Relaxed structures from a DFT study of the reaction NH3* + O* → NH2* + OH* on Mo(110) precovered with 10.7 O per nm²

They can include metastable forms and reference structures, such as a clean host or a free molecule. Learned potentials proposed many of the starting structures, and made any amorphous part.

A slab (Mo64O12), relaxed in rev-vdW-DF2 with the first 32 atoms held:
76
Lattice="10.9074 0 0 -3.6358 10.2836 0 0 0 22.5" pbc="T T F"
Mo 0 0 6
Mo 2.727 0 6
Mo 5.454 0 6
Mo 8.181 0 6
Mo -0.909 2.571 6
Mo 1.818 2.571 6
Mo 4.545 2.571 6
Mo 7.272 2.571 6
Mo -1.818 5.142 6
Mo 0.909 5.142 6
Mo 3.636 5.142 6
Mo 6.363 5.142 6
Mo -2.727 7.713 6
Mo 0 7.713 6
Mo 2.727 7.713 6
Mo 5.454 7.713 6
Mo 0.909 1.285 8.226
Mo 3.636 1.285 8.226
Mo 6.363 1.285 8.226
Mo 9.089 1.285 8.226
Mo 0 3.856 8.226
Mo 2.727 3.856 8.226
Mo 5.454 3.856 8.226
Mo 8.181 3.856 8.226
Mo -0.909 6.427 8.226
Mo 1.818 6.427 8.226
Mo 4.545 6.427 8.226
Mo 7.272 6.427 8.226
Mo -1.818 8.998 8.226
Mo 0.909 8.998 8.226
Mo 3.636 8.998 8.226
Mo 6.363 8.998 8.226
Mo 1.818 2.578 10.448
Mo 3.634 5.133 10.447
Mo 0.88 5.176 10.428
Mo 2.699 7.722 10.449
Mo 5.406 0.024 10.473
Mo 8.148 0.021 10.495
Mo 10.892 0.004 10.481
Mo 4.517 2.582 10.47
Mo 7.235 2.608 10.488
Mo 9.986 2.592 10.481
Mo 6.345 5.148 10.484
Mo 9.076 5.161 10.479
Mo -0.026 7.728 10.458
Mo 5.435 7.718 10.465
Mo 8.178 7.713 10.476
Mo -0.907 10.28 10.471
Mo 0.832 1.247 12.64
Mo 2.629 3.923 12.554
Mo 1.835 6.43 12.573
Mo 4.49 6.587 12.628
Mo 3.585 9.119 12.649
Mo 8.958 1.35 12.734
Mo 6.251 1.432 12.704
Mo -0.034 3.794 12.67
Mo 8.086 3.93 12.719
Mo -0.899 6.381 12.75
Mo 7.226 6.526 12.721
Mo -1.884 8.972 12.72
Mo 0.894 9.002 12.724
Mo 6.305 9.062 12.741
Mo 3.447 1.284 12.794
Mo 5.36 4 12.803
O 3.952 2.962 13.819
O 2.265 10.055 13.843
O -0.444 2.18 13.859
O 7.636 2.293 13.909
O -1.311 4.73 13.886
O 6.731 4.876 13.908
O -2.232 7.333 13.922
O 0.602 7.303 13.853
O 5.826 7.414 13.889
O -3.175 9.96 13.897
O -0.46 9.959 13.903
O 4.949 9.975 13.897
